Relaxed surfaces of AlCu4 (I4/m)

Miller indices refer to the conventional cell with roughly a = 5.7 Å, c = 3.6 Å. A slab's termination, or an adsorbate's site, needn't be the most stable one. Unless it was free, the lattice is the bulk crystal's, which may come from another functional.

A (120) slab with Al3Cu2 beyond the crystal's formula (18 Al and 62 Cu atoms), relaxed in r2SCAN:
80
Lattice="7.189 0 0 0 12.8814 0 0 0 24.468" pbc="T T F"
Cu 0 5.155 7.241
Al 0 7.684 7.162
Al 0 10.354 7.19
Cu 0 0.029 7.271
Cu 0 2.569 7.276
Al 1.903 1.286 8.302
Al 5.286 1.286 8.302
Cu 1.806 3.863 8.355
Cu 5.383 3.863 8.355
Cu 1.829 6.462 8.359
Cu 5.36 6.462 8.359
Cu 1.814 9.021 8.372
Cu 5.375 9.021 8.372
Cu 1.822 11.593 8.387
Cu 5.366 11.593 8.387
Cu 3.594 2.593 9.59
Al 3.594 5.149 9.566
Cu 3.594 7.73 9.603
Cu 3.594 10.306 9.591
Cu 3.594 12.869 9.613
Cu 0 2.568 9.732
Al 0 5.158 9.668
Cu 0 7.748 9.719
Cu 0 10.312 9.712
Cu 0 12.879 9.722
Cu 1.811 1.296 10.921
Cu 5.378 1.296 10.921
Cu 1.814 3.852 10.939
Cu 5.375 3.852 10.939
Cu 1.809 6.452 10.946
Cu 5.38 6.452 10.946
Al 1.837 9.017 10.938
Al 5.352 9.017 10.938
Cu 1.822 11.589 10.936
Cu 5.367 11.589 10.936
Al 0 0 12.234
Al 3.594 0 12.234
Cu 0 2.573 12.244
Cu 3.594 2.565 12.206
Cu 0 5.15 12.211
Cu 3.594 5.163 12.19
Cu 0 10.308 12.224
Cu 0 7.732 12.257
Cu 3.594 7.719 12.278
Cu 3.594 10.316 12.262
Cu 1.822 1.292 13.532
Cu 5.367 1.292 13.532
Al 1.837 3.864 13.531
Al 5.352 3.864 13.531
Cu 1.809 6.429 13.522
Cu 5.38 6.429 13.522
Cu 1.814 9.029 13.529
Cu 5.375 9.029 13.529
Cu 1.811 11.586 13.547
Cu 5.378 11.586 13.547
Cu 0 0.002 14.746
Cu 0 5.133 14.749
Cu 0 10.313 14.736
Cu 0 2.569 14.756
Al 0 7.724 14.8
Cu 3.594 0.013 14.855
Cu 3.594 2.575 14.877
Cu 3.594 5.151 14.865
Al 3.594 7.732 14.902
Cu 3.594 10.288 14.878
Cu 1.822 1.288 16.081
Cu 5.366 1.288 16.081
Cu 1.814 3.86 16.097
Cu 5.375 3.86 16.097
Cu 1.829 6.419 16.109
Cu 5.36 6.419 16.109
Cu 1.806 9.018 16.113
Cu 5.383 9.018 16.113
Al 1.903 11.596 16.166
Al 5.286 11.596 16.166
Cu 0 7.726 17.227
Cu 0 10.312 17.192
Cu 0 12.852 17.197
Al 0 2.527 17.278
Al 0 5.198 17.306

A (120) slab (16 Al and 64 Cu atoms), relaxed in r2SCAN:
80
Lattice="7.189 0 0 0 12.8814 0 0 0 24.468" pbc="T T F"
Al 0 10.327 7.203
Cu 0 0.007 7.265
Cu 0 2.559 7.274
Cu 0 5.174 7.271
Cu 0 7.76 7.269
Al 1.9 1.276 8.296
Al 5.289 1.276 8.296
Cu 1.801 3.856 8.366
Cu 5.388 3.856 8.366
Cu 1.798 6.47 8.388
Cu 5.391 6.47 8.388
Cu 1.828 9.041 8.391
Cu 5.361 9.041 8.391
Cu 1.828 11.594 8.378
Cu 5.361 11.594 8.378
Cu 3.594 2.594 9.592
Al 3.594 5.16 9.559
Cu 3.594 7.731 9.588
Cu 3.594 10.312 9.595
Cu 3.594 12.874 9.608
Cu 0 0 9.721
Cu 0 2.565 9.729
Al 0 5.15 9.689
Cu 0 7.753 9.701
Cu 0 10.334 9.724
Cu 1.812 1.297 10.92
Cu 5.377 1.297 10.92
Cu 1.816 3.857 10.944
Cu 5.373 3.857 10.944
Al 1.833 9.019 10.941
Al 5.356 9.019 10.941
Cu 1.825 11.595 10.933
Cu 5.364 11.595 10.933
Cu 1.81 6.457 10.951
Cu 5.379 6.457 10.951
Al 0 0 12.234
Al 3.594 0 12.234
Cu 0 2.567 12.235
Cu 3.594 2.565 12.21
Cu 0 5.15 12.225
Cu 3.594 5.164 12.192
Cu 0 7.731 12.243
Cu 0 10.314 12.233
Cu 3.594 7.717 12.276
Cu 3.594 10.316 12.258
Cu 1.825 1.286 13.535
Cu 5.364 1.286 13.535
Al 1.833 3.862 13.527
Al 5.356 3.862 13.527
Cu 1.81 6.425 13.517
Cu 5.379 6.425 13.517
Cu 1.816 9.024 13.524
Cu 5.373 9.024 13.524
Cu 1.812 11.585 13.548
Cu 5.377 11.585 13.548
Cu 0 0 14.747
Cu 0 2.548 14.744
Cu 0 10.316 14.739
Cu 0 5.129 14.767
Al 0 7.731 14.78
Cu 3.594 0.007 14.86
Cu 3.594 2.569 14.873
Cu 3.594 5.15 14.88
Al 3.594 7.722 14.909
Cu 3.594 10.287 14.876
Cu 1.828 1.288 16.09
Cu 5.361 1.288 16.09
Cu 1.828 3.841 16.077
Cu 5.361 3.841 16.077
Cu 1.798 6.411 16.08
Cu 5.391 6.411 16.08
Cu 1.801 9.025 16.102
Cu 5.388 9.025 16.102
Al 1.9 11.605 16.172
Al 5.289 11.605 16.172
Cu 0 5.122 17.199
Cu 0 7.707 17.197
Cu 0 10.322 17.194
Cu 0 12.874 17.203
Al 0 2.555 17.265

A (120) slab with Cu10 beyond the crystal's formula (14 Al and 66 Cu atoms), relaxed in r2SCAN:
80
Lattice="7.189 0 0 0 12.8814 0 0 0 24.468" pbc="T T F"
Cu 0 0.017 7.297
Cu 0 2.563 7.307
Cu 0 5.149 7.293
Cu 0 7.732 7.288
Cu 0 10.314 7.297
Al 1.91 1.291 8.315
Al 5.279 1.291 8.315
Cu 1.806 3.852 8.398
Cu 5.383 3.852 8.398
Cu 1.803 6.451 8.394
Cu 5.386 6.451 8.394
Cu 1.819 9.024 8.389
Cu 5.37 9.024 8.389
Cu 1.812 11.606 8.399
Cu 5.377 11.606 8.399
Cu 3.594 2.589 9.627
Al 3.594 5.151 9.592
Cu 3.594 7.73 9.569
Cu 3.594 10.308 9.552
Cu 3.594 12.867 9.613
Cu 0 0 9.728
Al 0 5.14 9.708
Cu 0 7.737 9.696
Cu 0 10.322 9.678
Cu 0 2.561 9.765
Cu 1.809 1.296 10.938
Cu 5.38 1.296 10.938
Al 1.836 9.019 10.922
Al 5.353 9.019 10.922
Cu 1.824 11.588 10.931
Cu 5.365 11.588 10.931
Cu 1.81 3.852 10.975
Cu 5.379 3.852 10.975
Cu 1.813 6.453 10.954
Cu 5.376 6.453 10.954
Al 0 0 12.234
Al 3.594 0 12.234
Cu 3.594 2.565 12.237
Cu 0 5.154 12.238
Cu 3.594 5.159 12.214
Cu 0 7.728 12.23
Cu 0 10.313 12.184
Cu 3.594 10.316 12.231
Cu 0 2.568 12.284
Cu 3.594 7.722 12.254
Cu 1.824 1.293 13.537
Cu 5.365 1.293 13.537
Al 1.836 3.863 13.546
Al 5.353 3.863 13.546
Cu 1.813 6.428 13.514
Cu 5.376 6.428 13.514
Cu 1.81 9.029 13.493
Cu 5.379 9.029 13.493
Cu 1.809 11.586 13.53
Cu 5.38 11.586 13.53
Cu 0 0 14.74
Cu 0 10.321 14.703
Cu 0 2.559 14.79
Cu 0 5.144 14.772
Al 0 7.741 14.76
Cu 3.594 10.293 14.841
Cu 3.594 0.014 14.855
Cu 3.594 2.573 14.916
Cu 3.594 5.152 14.899
Al 3.594 7.73 14.876
Cu 1.812 1.275 16.069
Cu 5.377 1.275 16.069
Cu 1.819 3.858 16.079
Cu 5.37 3.858 16.079
Cu 1.803 6.43 16.074
Cu 5.386 6.43 16.074
Cu 1.806 9.03 16.071
Cu 5.383 9.03 16.071
Al 1.91 11.591 16.153
Al 5.279 11.591 16.153
Cu 0 2.567 17.171
Cu 0 5.149 17.18
Cu 0 7.732 17.175
Cu 0 10.319 17.161
Cu 0 12.864 17.171

A (120) slab with Al5 beyond the crystal's formula (20 Al and 60 Cu atoms), relaxed in r2SCAN:
80
Lattice="7.189 0 0 0 12.8814 0 0 0 24.468" pbc="T T F"
Al 0 5.045 7.054
Al 0 7.754 7.139
Al 0 10.369 7.187
Cu 0 0.017 7.279
Cu 0 2.523 7.261
Al 1.906 1.288 8.316
Al 5.283 1.288 8.316
Cu 1.764 6.426 8.34
Cu 5.425 6.426 8.34
Cu 1.785 3.863 8.363
Cu 5.404 3.863 8.363
Cu 1.821 9.014 8.357
Cu 5.368 9.014 8.357
Cu 1.832 11.589 8.383
Cu 5.357 11.589 8.383
Al 3.594 5.151 9.548
Cu 3.594 2.602 9.6
Cu 3.594 7.704 9.561
Cu 3.594 10.301 9.579
Cu 3.594 12.866 9.61
Al 0 5.148 9.748
Cu 0 7.742 9.7
Cu 0 10.31 9.706
Cu 0 12.874 9.726
Cu 0 2.562 9.752
Cu 1.816 1.292 10.93
Cu 5.373 1.292 10.93
Cu 1.825 6.454 10.949
Cu 5.364 6.454 10.949
Al 1.844 9.013 10.915
Al 5.345 9.013 10.915
Cu 1.822 11.588 10.93
Cu 5.367 11.588 10.93
Cu 1.822 3.848 10.962
Cu 5.367 3.848 10.962
Al 0 0 12.234
Al 3.594 0 12.234
Cu 3.594 2.558 12.222
Cu 0 5.151 12.247
Cu 3.594 5.157 12.196
Cu 0 7.731 12.221
Cu 0 10.309 12.211
Cu 3.594 10.323 12.246
Cu 0 2.572 12.257
Cu 3.594 7.725 12.272
Cu 1.822 1.294 13.538
Cu 5.367 1.294 13.538
Cu 1.825 6.428 13.519
Cu 5.364 6.428 13.519
Cu 1.822 9.033 13.506
Cu 5.367 9.033 13.506
Cu 1.816 11.589 13.538
Cu 5.373 11.589 13.538
Al 1.844 3.868 13.553
Al 5.345 3.868 13.553
Cu 0 0.008 14.742
Al 0 7.733 14.72
Cu 0 10.319 14.717
Cu 0 2.571 14.762
Cu 0 5.139 14.769
Cu 3.594 0.016 14.858
Cu 3.594 2.58 14.889
Cu 3.594 5.177 14.907
Al 3.594 7.731 14.92
Cu 3.594 10.28 14.868
Cu 1.832 1.292 16.085
Cu 5.357 1.292 16.085
Cu 1.821 3.868 16.111
Cu 5.368 3.868 16.111
Cu 1.764 6.455 16.128
Cu 5.425 6.455 16.128
Cu 1.785 9.018 16.105
Cu 5.404 9.018 16.105
Al 1.906 11.593 16.152
Al 5.283 11.593 16.152
Cu 0 10.359 17.207
Cu 0 12.864 17.189
Al 0 2.512 17.281
Al 0 5.128 17.329
Al 0 7.836 17.414

A (120) slab (8 Al and 32 Cu atoms), relaxed in r2SCAN:
40
Lattice="3.5945 0 0 0 12.8814 0 0 0 23.1799" pbc="T T F"
Cu 0 2.613 7.198
Cu 0 5.172 7.213
Cu 0 7.738 7.206
Al 0 10.277 7.161
Cu 0 12.86 7.173
Al 1.797 1.296 8.305
Cu 1.797 3.879 8.318
Cu 1.797 6.45 8.322
Cu 1.797 9.002 8.337
Cu 1.797 11.588 8.314
Cu 0 2.591 9.695
Al 0 5.156 9.668
Cu 0 7.723 9.682
Cu 0 10.308 9.689
Cu 0 12.87 9.678
Cu 1.797 1.301 10.899
Cu 1.797 3.864 10.937
Cu 1.797 6.446 10.933
Cu 1.797 11.587 10.922
Al 1.797 9.006 10.951
Al 0 0.011 12.229
Cu 0 2.571 12.247
Cu 0 5.153 12.243
Cu 0 7.716 12.281
Cu 0 10.311 12.258
Cu 1.797 1.294 13.497
Al 1.797 3.861 13.512
Cu 1.797 6.426 13.485
Cu 1.797 9.029 13.502
Cu 1.797 11.591 13.49
Cu 0 0.015 14.842
Cu 0 2.567 14.858
Cu 0 5.138 14.862
Al 0 7.721 14.875
Cu 0 10.31 14.866
Cu 1.797 1.279 15.974
Cu 1.797 3.845 15.967
Cu 1.797 6.404 15.982
Cu 1.797 9.038 16.007
Al 1.797 11.622 16.019

A (120) slab with Cu10 beyond the crystal's formula (14 Al and 66 Cu atoms), relaxed in r2SCAN:
80
Lattice="7.189 0 0 0 12.8814 0 0 0 23.1799" pbc="T T F"
Cu 0.003 2.609 7.198
Cu 3.591 2.604 7.203
Cu 0.002 5.174 7.212
Cu 3.592 5.173 7.212
Cu 0.001 7.728 7.229
Cu 3.592 7.739 7.212
Cu 0 10.28 7.234
Al 3.593 10.275 7.193
Cu 0 12.856 7.206
Cu 3.593 12.851 7.188
Al 1.797 1.29 8.316
Al 5.391 1.297 8.305
Cu 1.796 3.876 8.318
Cu 5.392 3.875 8.316
Cu 1.799 6.454 8.324
Cu 5.389 6.452 8.323
Cu 5.398 9.005 8.347
Cu 1.789 11.578 8.33
Cu 5.4 11.578 8.332
Cu 1.79 9.01 8.353
Cu 0.001 2.59 9.699
Cu 3.593 2.594 9.702
Al 0.002 5.155 9.669
Al 3.592 5.157 9.667
Cu 0.001 7.723 9.685
Cu 3.593 7.733 9.685
Cu 3.598 10.309 9.717
Cu 7.185 10.305 9.676
Cu 3.599 12.863 9.68
Cu 7.185 12.867 9.683
Cu 1.799 1.294 10.903
Cu 5.39 1.301 10.895
Cu 1.797 3.864 10.941
Cu 5.392 3.862 10.937
Cu 5.39 6.448 10.929
Cu 1.799 6.451 10.929
Al 5.399 9.007 10.947
Cu 1.793 11.586 10.903
Cu 5.396 11.584 10.923
Al 1.79 9.015 10.95
Al 3.602 0.002 12.23
Al 7.182 0.01 12.233
Cu 0 5.155 12.243
Cu 3.595 5.153 12.239
Cu 0.002 2.569 12.251
Cu 3.593 2.566 12.251
Cu 0.001 7.716 12.284
Cu 3.593 7.723 12.277
Cu 3.599 10.312 12.276
Cu 7.185 10.315 12.256
Cu 1.799 1.284 13.495
Cu 5.391 1.294 13.495
Al 1.8 3.859 13.513
Al 5.39 3.862 13.511
Cu 1.799 6.423 13.478
Cu 5.39 6.427 13.481
Cu 1.793 9.035 13.5
Cu 5.396 9.031 13.497
Cu 1.793 11.589 13.463
Cu 5.396 11.593 13.504
Cu 3.601 0.007 14.827
Cu 7.182 0.012 14.833
Cu 3.603 10.32 14.85
Cu 7.181 10.32 14.848
Cu 0.003 2.564 14.857
Cu 3.593 2.563 14.856
Cu 0 5.142 14.864
Cu 3.596 5.141 14.862
Al 0.001 7.72 14.875
Al 3.594 7.727 14.864
Cu 5.392 11.619 15.946
Cu 1.799 1.278 15.968
Cu 5.391 1.289 15.951
Cu 1.8 3.844 15.968
Cu 5.389 3.843 15.968
Cu 1.801 6.413 15.977
Cu 5.389 6.408 15.982
Cu 1.798 9.047 15.992
Cu 5.392 9.043 15.974
Al 1.798 11.624 15.987

A (120) slab with Cu2 beyond the crystal's formula (16 Al and 66 Cu atoms), relaxed in r2SCAN:
82
Lattice="7.189 0 0 3.5945 12.8814 0 0 0 24.468" pbc="T T F"
Al 7.188 2.544 7.189
Cu 7.189 5.031 7.253
Cu 3.595 5.262 7.261
Cu 3.594 7.767 7.261
Cu 3.594 10.341 7.278
Cu 3.597 12.877 7.265
Cu 1.848 3.847 8.349
Cu 5.342 3.847 8.35
Al 5.489 11.614 8.305
Al 8.889 11.615 8.306
Cu 1.826 1.291 8.385
Cu 5.366 1.291 8.386
Cu 5.426 6.434 8.353
Cu 8.952 6.434 8.353
Cu 5.398 9.039 8.374
Cu 8.979 9.039 8.373
Cu 3.595 0.013 9.612
Cu 3.595 2.567 9.605
Al 7.187 7.737 9.576
Cu 7.188 10.299 9.598
Cu 7.189 0.008 9.728
Cu 7.189 2.577 9.708
Cu 3.595 5.133 9.684
Cu 7.189 5.164 9.681
Al 3.596 7.728 9.686
Cu 3.595 10.324 9.736
Cu 1.82 1.293 10.934
Cu 5.37 1.293 10.935
Al 1.811 3.861 10.946
Al 5.379 3.861 10.947
Cu 5.406 9.029 10.95
Cu 8.972 9.029 10.948
Cu 5.409 11.591 10.927
Cu 8.968 11.589 10.927
Cu 1.798 6.432 10.951
Cu 5.392 6.433 10.952
Al 0 0 12.234
Al 3.594 0 12.234
Cu 7.189 2.562 12.233
Cu 7.189 5.153 12.242
Cu 3.595 7.728 12.226
Cu 7.189 7.722 12.193
Cu 3.594 10.32 12.235
Cu 7.188 10.317 12.217
Cu 3.595 2.565 12.251
Cu 3.595 5.159 12.275
Cu 1.815 1.292 13.541
Cu 5.374 1.29 13.541
Cu 1.812 3.853 13.52
Cu 5.378 3.852 13.518
Cu 5.392 6.449 13.516
Cu 8.986 6.45 13.517
Al 5.404 9.02 13.521
Al 8.973 9.021 13.522
Cu 5.414 11.588 13.533
Cu 8.964 11.588 13.534
Cu 7.189 2.557 14.733
Cu 3.594 12.874 14.74
Al 7.188 5.154 14.782
Cu 3.594 7.717 14.787
Cu 7.188 7.748 14.784
Cu 3.595 10.305 14.761
Cu 3.595 2.582 14.87
Al 3.596 5.144 14.892
Cu 7.188 10.314 14.863
Cu 7.189 12.868 14.856
Cu 1.804 3.843 16.095
Cu 5.386 3.842 16.094
Cu 1.831 6.448 16.115
Cu 5.358 6.448 16.115
Cu 5.442 9.035 16.119
Cu 8.935 9.035 16.119
Cu 5.418 11.59 16.082
Cu 8.958 11.59 16.083
Al 1.894 1.267 16.162
Al 5.294 1.267 16.163
Cu 7.187 0.004 17.203
Cu 7.189 2.541 17.19
Cu 7.189 5.114 17.207
Cu 7.188 7.62 17.207
Cu 3.594 7.85 17.215
Al 3.595 10.337 17.279

A (120) slab with Cu10 beyond the crystal's formula (6 Al and 34 Cu atoms), relaxed in r2SCAN:
40
Lattice="3.5945 0 0 0 12.8814 0 0 0 23.1799" pbc="T T F"
Cu 0 2.595 7.19
Cu 0 5.174 7.215
Cu 0 7.741 7.226
Cu 0 10.28 7.236
Cu 0 12.831 7.197
Al 1.797 1.277 8.298
Cu 1.797 3.869 8.315
Cu 1.797 6.461 8.329
Cu 1.797 11.569 8.336
Cu 1.797 9.015 8.353
Cu 0 2.586 9.692
Al 0 5.157 9.674
Cu 0 7.732 9.688
Cu 0 10.305 9.68
Cu 0 12.858 9.682
Cu 1.797 1.293 10.891
Cu 1.797 3.86 10.936
Cu 1.797 6.453 10.935
Al 1.797 9.014 10.947
Cu 1.797 11.581 10.918
Al 0 0.003 12.233
Cu 0 2.564 12.245
Cu 0 5.157 12.244
Cu 0 7.724 12.289
Cu 0 10.318 12.261
Cu 1.797 1.285 13.492
Al 1.797 3.86 13.506
Cu 1.797 6.431 13.488
Cu 1.797 9.04 13.498
Cu 1.797 11.594 13.5
Cu 0 0.002 14.827
Cu 0 10.33 14.844
Cu 0 2.556 14.851
Cu 0 5.148 14.865
Al 0 7.74 14.881
Cu 1.797 11.619 15.944
Cu 1.797 1.276 15.954
Cu 1.797 3.843 15.964
Cu 1.797 6.422 15.99
Cu 1.797 9.068 15.983

A (120) slab with Cu4 beyond the crystal's formula (16 Al and 68 Cu atoms), relaxed in r2SCAN:
84
Lattice="7.189 0 0 0 12.8814 0 0 0 24.468" pbc="T T F"
Cu 0 5.133 7.227
Cu 3.594 5.212 7.238
Cu 3.594 7.707 7.244
Cu 0 7.776 7.206
Al 0 10.321 7.178
Cu 0 0 7.262
Cu 0 2.545 7.257
Al 1.89 1.271 8.301
Al 5.299 1.271 8.301
Cu 1.825 3.847 8.318
Cu 5.364 3.847 8.318
Cu 1.775 6.458 8.322
Cu 5.414 6.458 8.322
Cu 1.821 9.037 8.346
Cu 5.368 9.037 8.346
Cu 1.823 11.593 8.378
Cu 5.366 11.593 8.378
Cu 3.594 2.578 9.603
Cu 3.594 10.311 9.593
Cu 3.594 12.867 9.608
Cu 0 2.581 9.709
Al 0 5.145 9.674
Al 3.594 5.144 9.668
Cu 0 7.727 9.673
Cu 3.594 7.74 9.665
Cu 0 10.313 9.701
Cu 0 12.877 9.724
Cu 1.809 1.296 10.919
Cu 5.38 1.296 10.919
Cu 1.805 3.849 10.944
Cu 5.384 3.849 10.944
Cu 1.801 6.447 10.937
Cu 5.388 6.447 10.937
Al 1.806 9.02 10.934
Al 5.383 9.02 10.934
Cu 1.821 11.59 10.929
Cu 5.368 11.59 10.929
Al 0 0 12.234
Al 3.594 0 12.234
Cu 0 2.562 12.234
Cu 3.594 2.567 12.218
Cu 0 5.156 12.228
Cu 3.594 5.158 12.226
Cu 0 7.726 12.24
Cu 3.594 7.723 12.242
Cu 0 10.319 12.234
Cu 3.594 10.314 12.25
Cu 1.821 1.292 13.539
Cu 5.368 1.292 13.539
Al 1.806 3.862 13.534
Al 5.383 3.862 13.534
Cu 1.801 6.434 13.531
Cu 5.388 6.434 13.531
Cu 1.805 9.032 13.525
Cu 5.384 9.032 13.525
Cu 1.809 11.585 13.55
Cu 5.38 11.585 13.55
Cu 0 0.004 14.744
Cu 0 2.568 14.767
Cu 3.594 5.141 14.803
Cu 0 5.155 14.795
Al 0 7.736 14.794
Al 3.594 7.738 14.8
Cu 0 10.3 14.759
Cu 3.594 0.014 14.86
Cu 3.594 2.57 14.875
Cu 3.594 10.303 14.865
Cu 1.823 1.289 16.09
Cu 5.366 1.289 16.09
Cu 1.821 3.844 16.122
Cu 5.368 3.844 16.122
Cu 1.775 6.423 16.146
Cu 5.414 6.423 16.146
Cu 1.825 9.035 16.15
Cu 5.364 9.035 16.15
Al 1.89 11.61 16.167
Al 5.299 11.61 16.167
Cu 0 0 17.206
Cu 3.594 5.174 17.224
Cu 0 7.748 17.241
Cu 3.594 7.669 17.23
Cu 0 10.336 17.211
Al 0 2.56 17.29
Cu 0 5.106 17.262

A (120) slab with Al beyond the crystal's formula (18 Al and 68 Cu atoms), relaxed in r2SCAN:
86
Lattice="7.189 0 0 0 12.8814 0 0 0 24.468" pbc="T T F"
Cu 0 0.044 7.24
Cu 0 2.578 7.233
Cu 0 5.147 7.209
Cu 3.594 5.23 7.221
Cu 3.594 7.746 7.212
Cu 0 7.756 7.196
Al 3.594 10.253 7.227
Al 0 10.357 7.186
Al 1.881 1.309 8.282
Al 5.308 1.309 8.282
Cu 1.827 3.862 8.296
Cu 5.362 3.862 8.296
Cu 1.783 6.455 8.315
Cu 5.406 6.455 8.315
Cu 1.773 9.026 8.343
Cu 5.416 9.026 8.343
Cu 1.833 11.625 8.335
Cu 5.355 11.625 8.335
Cu 3.594 0.009 9.598
Cu 3.594 2.591 9.578
Cu 0 2.586 9.696
Al 0 5.15 9.654
Al 3.594 5.158 9.658
Cu 0 7.733 9.676
Cu 3.594 7.746 9.671
Cu 0 10.325 9.714
Cu 3.594 10.335 9.711
Cu 0 12.87 9.703
Cu 1.806 1.297 10.896
Cu 5.383 1.297 10.896
Cu 1.805 3.856 10.916
Cu 5.384 3.856 10.916
Cu 1.798 6.453 10.934
Cu 5.391 6.453 10.934
Cu 1.81 11.603 10.948
Cu 5.379 11.603 10.948
Al 1.802 9.023 10.962
Al 5.387 9.023 10.962
Al 0 0 12.234
Al 3.594 0 12.234
Cu 0 2.565 12.215
Cu 3.594 2.567 12.187
Cu 0 5.155 12.213
Cu 3.594 5.163 12.218
Cu 3.594 7.719 12.25
Cu 0 7.726 12.255
Cu 0 10.316 12.253
Cu 3.594 10.314 12.281
Cu 1.81 1.279 13.52
Cu 5.379 1.279 13.52
Al 1.802 3.859 13.506
Al 5.387 3.859 13.506
Cu 1.798 6.428 13.534
Cu 5.391 6.428 13.534
Cu 1.805 9.025 13.552
Cu 5.384 9.025 13.552
Cu 1.806 11.584 13.572
Cu 5.383 11.584 13.572
Cu 0 0.011 14.765
Cu 3.594 2.546 14.757
Cu 0 2.557 14.754
Cu 0 5.148 14.792
Cu 3.594 5.136 14.797
Al 0 7.731 14.814
Al 3.594 7.723 14.81
Cu 0 10.295 14.772
Cu 3.594 10.291 14.89
Cu 3.594 12.872 14.87
Cu 1.833 1.256 16.133
Cu 5.355 1.256 16.133
Cu 1.773 3.856 16.125
Cu 5.416 3.856 16.125
Cu 1.783 6.426 16.153
Cu 5.406 6.426 16.153
Cu 1.827 9.02 16.172
Cu 5.362 9.02 16.172
Al 1.881 11.573 16.186
Al 5.308 11.573 16.186
Al 3.594 2.629 17.241
Cu 3.594 7.651 17.247
Cu 0 10.304 17.235
Cu 0 12.837 17.228
Al 0 2.525 17.282
Cu 0 5.125 17.272
Cu 3.594 5.135 17.256
Cu 0 7.734 17.259

A (120) slab with Al2Cu2 beyond the crystal's formula (18 Al and 66 Cu atoms), relaxed in r2SCAN:
84
Lattice="7.189 0 0 0 12.8814 0 0 0 24.468" pbc="T T F"
Cu 0 0.051 7.24
Cu 0 2.591 7.244
Cu 0 5.167 7.23
Cu 0 7.736 7.226
Al 3.594 10.258 7.228
Al 0 10.364 7.187
Cu 3.594 7.773 7.263
Al 1.885 1.31 8.28
Al 5.304 1.31 8.28
Cu 1.809 3.871 8.334
Cu 5.38 3.871 8.334
Cu 1.834 11.629 8.335
Cu 5.355 11.629 8.335
Cu 1.799 6.46 8.352
Cu 5.39 6.46 8.352
Cu 1.765 9.03 8.354
Cu 5.424 9.03 8.354
Al 3.594 5.168 9.544
Cu 3.594 0.014 9.601
Cu 3.594 2.599 9.569
Cu 0 2.571 9.709
Al 0 5.16 9.656
Cu 0 7.749 9.707
Cu 3.594 7.737 9.687
Cu 0 10.327 9.718
Cu 3.594 10.336 9.713
Cu 0 12.872 9.704
Cu 1.807 1.296 10.899
Cu 5.382 1.296 10.899
Cu 1.815 3.86 10.91
Cu 5.374 3.86 10.91
Cu 1.802 6.455 10.947
Cu 5.387 6.455 10.947
Cu 1.811 11.604 10.945
Cu 5.378 11.604 10.945
Al 1.811 9.026 10.976
Al 5.378 9.026 10.976
Al 0 0 12.234
Al 3.594 0 12.234
Cu 0 2.567 12.216
Cu 3.594 2.562 12.179
Cu 0 5.152 12.196
Cu 3.594 5.163 12.182
Cu 0 7.729 12.272
Cu 3.594 7.719 12.286
Cu 0 10.314 12.252
Cu 3.594 10.319 12.289
Cu 1.811 1.277 13.523
Cu 5.378 1.277 13.523
Al 1.811 3.856 13.492
Al 5.378 3.856 13.492
Cu 1.802 6.426 13.521
Cu 5.387 6.426 13.521
Cu 1.815 9.022 13.558
Cu 5.374 9.022 13.558
Cu 1.807 11.586 13.569
Cu 5.382 11.586 13.569
Cu 0 2.555 14.75
Cu 0 0.01 14.764
Cu 3.594 2.546 14.755
Cu 0 5.132 14.761
Cu 3.594 5.145 14.781
Al 0 7.722 14.812
Cu 0 10.31 14.759
Al 3.594 7.713 14.924
Cu 3.594 10.283 14.899
Cu 3.594 12.867 14.867
Cu 1.834 1.252 16.133
Cu 5.355 1.252 16.133
Cu 1.765 3.851 16.114
Cu 5.424 3.851 16.114
Cu 1.799 6.421 16.116
Cu 5.39 6.421 16.116
Cu 1.809 9.011 16.134
Cu 5.38 9.011 16.134
Al 1.885 11.571 16.188
Al 5.304 11.571 16.188
Al 3.594 2.624 17.24
Cu 0 5.145 17.242
Cu 3.594 5.109 17.205
Cu 0 7.714 17.238
Cu 0 10.29 17.224
Cu 0 12.83 17.228
Al 0 2.518 17.281

A (120) slab with Al2 beyond the crystal's formula (18 Al and 64 Cu atoms), relaxed in r2SCAN:
82
Lattice="7.189 0 0 3.5945 12.8814 0 0 0 24.468" pbc="T T F"
Al 7.188 2.387 7.242
Al 3.595 2.753 7.239
Cu 3.592 5.214 7.269
Cu 3.593 7.727 7.257
Cu 3.593 10.276 7.265
Cu 3.593 12.784 7.254
Cu 1.898 1.242 8.303
Cu 5.29 1.242 8.304
Cu 1.703 3.869 8.343
Cu 5.486 3.872 8.344
Al 5.487 11.566 8.294
Al 8.887 11.565 8.292
Cu 5.412 6.433 8.387
Cu 8.964 6.431 8.385
Cu 5.41 9.011 8.359
Cu 8.965 9.01 8.358
Cu 7.189 5.168 9.625
Al 7.189 7.727 9.593
Cu 7.188 10.284 9.6
Cu 7.189 12.856 9.628
Cu 7.188 0.033 9.695
Cu 3.594 2.536 9.717
Cu 7.188 2.571 9.719
Cu 3.594 5.103 9.685
Al 3.593 7.722 9.671
Cu 3.593 10.316 9.718
Cu 1.806 1.283 10.937
Cu 5.383 1.283 10.935
Cu 5.4 9.024 10.935
Cu 8.977 9.025 10.937
Cu 5.392 11.589 10.914
Cu 8.985 11.59 10.913
Al 1.799 3.863 10.959
Al 5.39 3.862 10.961
Cu 1.801 6.422 10.953
Cu 5.387 6.422 10.952
Al 0 0 12.234
Al 3.594 0 12.234
Cu 7.19 2.566 12.243
Cu 7.19 5.156 12.248
Cu 3.594 7.725 12.22
Cu 7.189 7.722 12.191
Cu 3.594 10.316 12.225
Cu 7.189 10.32 12.193
Cu 3.595 2.561 12.275
Cu 3.595 5.159 12.277
Cu 1.806 3.856 13.531
Cu 5.384 3.857 13.533
Cu 5.397 6.46 13.516
Cu 8.982 6.459 13.515
Al 5.393 9.02 13.507
Al 8.985 9.019 13.509
Cu 5.401 11.599 13.533
Cu 8.978 11.599 13.531
Cu 1.799 1.292 13.555
Cu 5.391 1.292 13.554
Cu 3.595 10.311 14.749
Cu 3.595 0.026 14.84
Cu 7.19 2.565 14.75
Al 7.19 5.16 14.797
Cu 3.595 7.713 14.843
Cu 7.19 7.779 14.783
Cu 7.19 10.345 14.751
Cu 3.596 12.848 14.773
Cu 3.595 2.598 14.868
Al 3.595 5.154 14.875
Cu 1.818 3.872 16.11
Cu 5.374 3.87 16.109
Cu 5.372 6.448 16.081
Cu 1.82 6.45 16.083
Cu 5.298 9.01 16.124
Cu 9.081 9.013 16.125
Al 1.896 1.316 16.176
Al 5.296 1.315 16.174
Cu 5.493 11.64 16.164
Cu 8.886 11.64 16.165
Cu 7.19 0.097 17.214
Cu 7.191 2.606 17.203
Cu 7.19 5.154 17.211
Cu 7.191 7.667 17.199
Al 7.188 10.128 17.229
Al 3.596 10.494 17.226
